Relaxed crystal structures

Ti2MoB2 (P4/mbm), relaxed in r2SCAN:
{"group": "P4/mbm", "cell": {"a": 6.021, "c": 3.159}, "sites": [["Ti", "4h", 0.1828, 0.6828, 0.5], ["Mo", "2a", 0, 0, 0], ["B", "4g", 0.3946, 0.8946, 0]]}

Ti3W2B4 (Immm), relaxed in r2SCAN:
{"group": "Immm", "cell": {"a": 3.218, "b": 3.07, "c": 20.044}, "sites": [["Ti", "2a", 0, 0, 0], ["Ti", "4j", 0, 0.5, 0.1286], ["W", "4j", 0.5, 0, 0.2128], ["B", "4i", 0.5, 0.5, 0.0437], ["B", "4j", 0.5, 0, 0.0893]]}

Ti5Re2B6 (Cmmm), relaxed in r2SCAN:
{"group": "Cmmm", "cell": {"a": 3.062, "b": 28.113, "c": 3.189}, "sites": [["Ti", "2a", 0, 0, 0], ["Ti", "4i", 0.5, 0.093, 0], ["Ti", "4i", 0.5, 0.2038, 0], ["Re", "4j", 0, 0.1484, 0.5], ["B", "4j", 0.5, 0.031, 0.5], ["B", "4j", 0, 0.0637, 0.5], ["B", "4j", 0, 0.233, 0.5]]}

Ti2WB2 (Cmmm), relaxed in r2SCAN:
{"group": "Cmmm", "cell": {"a": 3.061, "b": 11.717, "c": 3.214}, "sites": [["W", "2a", 0, 0, 0], ["Ti", "4j", 0, 0.3603, 0.5], ["B", "4i", 0, 0.209, 0]]}

Ti3WB4 (Pmmm), relaxed in r2SCAN:
{"group": "Pmmm", "cell": {"a": 3.219, "b": 3.043, "c": 8.492}, "sites": [["Ti", "1a", 0, 0, 0], ["Ti", "2r", 0, 0.5, 0.3062], ["W", "1d", 0.5, 0, 0.5], ["B", "2t", 0.5, 0.5, 0.1031], ["B", "2s", 0.5, 0, 0.2112]]}

Ti5WOsB6 (C2/m), relaxed in r2SCAN:
{"group": "C2/m", "cell": {"a": 6.127, "b": 6.394, "c": 14.16, "beta": 96.2}, "sites": [["Ti", "4g", 0, 0.2496, 0], ["Ti", "8j", 0.2961, 0.25, 0.1849], ["Ti", "8j", 0.3523, 0.2503, 0.4086], ["W", "4i", 0.0743, 0, 0.2966], ["Os", "4i", 0.574, 0, 0.2966], ["B", "4i", 0.2661, 0, 0.062], ["B", "4i", 0.7649, 0, 0.062], ["B", "4i", 0.0316, 0, 0.1266], ["B", "4i", 0.5318, 0, 0.1277], ["B", "4i", 0.117, 0, 0.4665], ["B", "4i", 0.6164, 0, 0.4655]]}

Ti11MoRe2Os2B16 (Pmm2), relaxed in r2SCAN:
{"group": "Pmm2", "cell": {"a": 3.049, "b": 16.594, "c": 6.383}, "sites": [["Mo", "1a", 0, 0, 0.008], ["Ti", "1a", 0, 0, 0.5005], ["Re", "2h", 0.5, 0.0917, 0.2489], ["Os", "2h", 0.5, 0.0914, 0.7497], ["Ti", "2g", 0, 0.1869, 0.0013], ["Ti", "2g", 0, 0.1871, 0.4991], ["Ti", "2h", 0.5, 0.3416, 0.0001], ["Ti", "2h", 0.5, 0.3419, 0.5], ["Ti", "1b", 0, 0.5, -0.0001], ["Ti", "1b", 0, 0.5, 0.5002], ["B", "2h", 0.5, 0.2351, 0.2503], ["B", "2h", 0.5, 0.2343, 0.7502], ["B", "2g", 0, 0.2896, 0.2501], ["B", "2g", 0, 0.289, 0.7498], ["B", "2g", 0, 0.3948, 0.25], ["B", "2g", 0, 0.3945, 0.75], ["B", "2h", 0.5, 0.4474, 0.25], ["B", "2h", 0.5, 0.4473, 0.75]]}

Ti8VReOs2B12 (Pmmm), relaxed in PBEsol:
{"group": "Pmmm", "cell": {"a": 9.094, "b": 3.154, "c": 8.21}, "sites": [["V", "1a", 0, 0, 0], ["Ti", "2i", 0.3325, 0, 0], ["Ti", "2s", 0.5, 0, 0.3122], ["Ti", "4w", 0.1653, 0, 0.3117], ["Re", "1g", 0, 0.5, 0.5], ["Os", "2l", 0.3336, 0.5, 0.5], ["B", "2t", 0.5, 0.5, 0.1059], ["B", "4x", 0.1652, 0.5, 0.1049], ["B", "2r", 0, 0.5, 0.214], ["B", "4x", 0.3328, 0.5, 0.217]]}

Sc2Ti13Re4Os2B18 (Cmmm), relaxed in PBEsol:
{"group": "Cmmm", "cell": {"a": 9.161, "b": 28.249, "c": 3.158}, "sites": [["Ti", "2a", 0, 0, 0], ["Sc", "4g", 0.3346, 0, 0], ["Os", "4j", 0.5, 0.059, 0.5], ["Re", "8q", 0.1617, 0.0572, 0.5], ["Ti", "4i", 0, 0.1119, 0], ["Ti", "8p", 0.3326, 0.1115, 0], ["B", "4j", 0.5, 0.1409, 0.5], ["B", "8q", 0.1664, 0.1407, 0.5], ["B", "4j", 0, 0.1731, 0.5], ["B", "8q", 0.3331, 0.1728, 0.5], ["Ti", "4i", 0.5, 0.2035, 0], ["Ti", "8p", 0.1667, 0.2036, 0], ["B", "4j", 0, 0.2346, 0.5], ["B", "8q", 0.3333, 0.2345, 0.5]]}

Sc2Ti13Re4Os2B18 (Cmmm), relaxed in PBEsol:
{"group": "Cmmm", "cell": {"a": 9.2, "b": 27.921, "c": 3.196}, "sites": [["Ti", "2a", 0, 0, 0], ["Sc", "4g", 0.3322, 0, 0], ["B", "4j", 0.5, 0.0327, 0.5], ["B", "8q", 0.1636, 0.0321, 0.5], ["B", "4j", 0, 0.0647, 0.5], ["B", "8q", 0.3328, 0.0656, 0.5], ["Ti", "4i", 0.5, 0.0947, 0], ["Ti", "8p", 0.1659, 0.0941, 0], ["Os", "4j", 0, 0.1489, 0.5], ["Re", "8q", 0.333, 0.1493, 0.5], ["Ti", "4i", 0.5, 0.2044, 0], ["Ti", "8p", 0.1672, 0.204, 0], ["B", "4j", 0, 0.2323, 0.5], ["B", "8q", 0.3334, 0.2332, 0.5]]}

Ti8VReOs2B12 (P2/m), relaxed in PBEsol:
{"group": "P2/m", "cell": {"a": 4.374, "b": 8.211, "c": 6.833, "beta": 106.39}, "sites": [["V", "1c", 0, 0, 0.5], ["Ti", "2m", 0.3351, 0, 0.1676], ["Ti", "2j", 0.5, 0.312, 0], ["Ti", "4o", 0.1672, 0.3119, 0.3328], ["Re", "1b", 0, 0.5, 0], ["Os", "2n", 0.3323, 0.5, 0.6653], ["B", "2l", 0.5, 0.1053, 0.5], ["B", "4o", 0.1658, 0.1054, 0.8317], ["B", "2i", 0, 0.2157, 0], ["B", "4o", 0.3328, 0.216, 0.6661]]}

ScTi14Re5OsB18 (Amm2), relaxed in PBEsol:
{"group": "Amm2", "cell": {"a": 3.171, "b": 9.172, "c": 27.997}, "sites": [["Ti", "2a", 0, 0, 0], ["Ti", "4d", 0, 0.3332, -0.0003], ["B", "2b", 0.5, 0.5, 0.0306], ["B", "4e", 0.5, 0.1666, 0.0309], ["B", "2b", 0.5, 0.5, 0.9686], ["B", "4e", 0.5, 0.1664, 0.9688], ["B", "2b", 0.5, 0, 0.0639], ["B", "4e", 0.5, 0.3334, 0.0632], ["B", "2b", 0.5, 0, 0.9361], ["B", "4e", 0.5, 0.3332, 0.9359], ["Ti", "2a", 0, 0.5, 0.0922], ["Ti", "4d", 0, 0.167, 0.0925], ["Ti", "2a", 0, 0.5, 0.907], ["Ti", "4d", 0, 0.1666, 0.9072], ["Os", "2b", 0.5, 0, 0.1481], ["Re", "4e", 0.5, 0.3287, 0.1468], ["Re", "2b", 0.5, 0, 0.8519], ["Re", "4e", 0.5, 0.3338, 0.8515], ["Sc", "2a", 0, 0.5, 0.2025], ["Ti", "4d", 0, 0.1658, 0.2037], ["Ti", "2a", 0, 0.5, 0.796], ["Ti", "4d", 0, 0.1671, 0.7964], ["B", "2b", 0.5, 0, 0.2326], ["B", "4e", 0.5, 0.3296, 0.2338], ["B", "2b", 0.5, 0, 0.7684], ["B", "4e", 0.5, 0.3341, 0.767]]}

ScTi14Re5OsB18 (Amm2), relaxed in r2SCAN:
{"group": "Amm2", "cell": {"a": 3.2, "b": 9.217, "c": 28.136}, "sites": [["Ti", "2a", 0, 0, 0], ["Ti", "4d", 0, 0.3332, -0.0003], ["B", "2b", 0.5, 0.5, 0.0305], ["B", "4e", 0.5, 0.1666, 0.0309], ["B", "2b", 0.5, 0.5, 0.9687], ["B", "4e", 0.5, 0.1663, 0.9689], ["B", "2b", 0.5, 0, 0.0637], ["B", "4e", 0.5, 0.3333, 0.063], ["B", "2b", 0.5, 0, 0.9363], ["B", "4e", 0.5, 0.3332, 0.9362], ["Ti", "2a", 0, 0.5, 0.0925], ["Ti", "4d", 0, 0.1671, 0.0927], ["Ti", "2a", 0, 0.5, 0.9069], ["Ti", "4d", 0, 0.1666, 0.907], ["Os", "2b", 0.5, 0, 0.1481], ["Re", "4e", 0.5, 0.3283, 0.1466], ["Re", "2b", 0.5, 0, 0.852], ["Re", "4e", 0.5, 0.3338, 0.8516], ["Sc", "2a", 0, 0.5, 0.2022], ["Ti", "4d", 0, 0.1659, 0.2034], ["Ti", "2a", 0, 0.5, 0.7964], ["Ti", "4d", 0, 0.1669, 0.7967], ["B", "2b", 0.5, 0, 0.2328], ["B", "4e", 0.5, 0.3293, 0.2341], ["B", "2b", 0.5, 0, 0.7683], ["B", "4e", 0.5, 0.3341, 0.7669]]}

ScTi14Re5OsB18 (Pm), relaxed in r2SCAN:
{"group": "Pm", "cell": {"a": 9.216, "b": 3.2, "c": 14.81, "beta": 108.19}, "sites": [["Ti", "1a", 0, 0, 0], ["Ti", "1a", 0.3332, 0, 0.0002], ["Ti", "1a", 0.6664, 0, -0.0002], ["B", "1b", 0.5309, 0.5, 0.0619], ["B", "1b", 0.1975, 0.5, 0.0622], ["B", "1b", 0.8643, 0.5, 0.0616], ["B", "1b", 0.4686, 0.5, 0.9379], ["B", "1b", 0.1355, 0.5, 0.9381], ["B", "1b", 0.8022, 0.5, 0.9378], ["B", "1b", 0.0635, 0.5, 0.1272], ["B", "1b", 0.3967, 0.5, 0.127], ["B", "1b", 0.7302, 0.5, 0.1263], ["B", "1b", 0.9362, 0.5, 0.8728], ["B", "1b", 0.2694, 0.5, 0.8728], ["B", "1b", 0.6027, 0.5, 0.8727], ["Ti", "1a", 0.5937, 0, 0.1852], ["Ti", "1a", 0.2593, 0, 0.1857], ["Ti", "1a", 0.9265, 0, 0.1855], ["Ti", "1a", 0.4067, 0, 0.8144], ["Ti", "1a", 0.0734, 0, 0.8144], ["Ti", "1a", 0.7401, 0, 0.8143], ["Re", "1b", 0.1484, 0.5, 0.2967], ["Os", "1b", 0.4751, 0.5, 0.2936], ["Re", "1b", 0.8181, 0.5, 0.2935], ["Re", "1b", 0.8515, 0.5, 0.7041], ["Re", "1b", 0.185, 0.5, 0.7039], ["Re", "1b", 0.5178, 0.5, 0.7036], ["Sc", "1a", 0.7006, 0, 0.4043], ["Ti", "1a", 0.3683, 0, 0.4074], ["Ti", "1a", 0.0371, 0, 0.4072], ["Ti", "1a", 0.2961, 0, 0.5935], ["Ti", "1a", 0.9634, 0, 0.5939], ["Ti", "1a", 0.6294, 0, 0.5936], ["B", "1b", 0.2324, 0.5, 0.4666], ["B", "1b", 0.5625, 0.5, 0.4682], ["B", "1b", 0.9041, 0.5, 0.4684], ["B", "1b", 0.7677, 0.5, 0.5364], ["B", "1b", 0.1007, 0.5, 0.5347], ["B", "1b", 0.4321, 0.5, 0.5343]]}
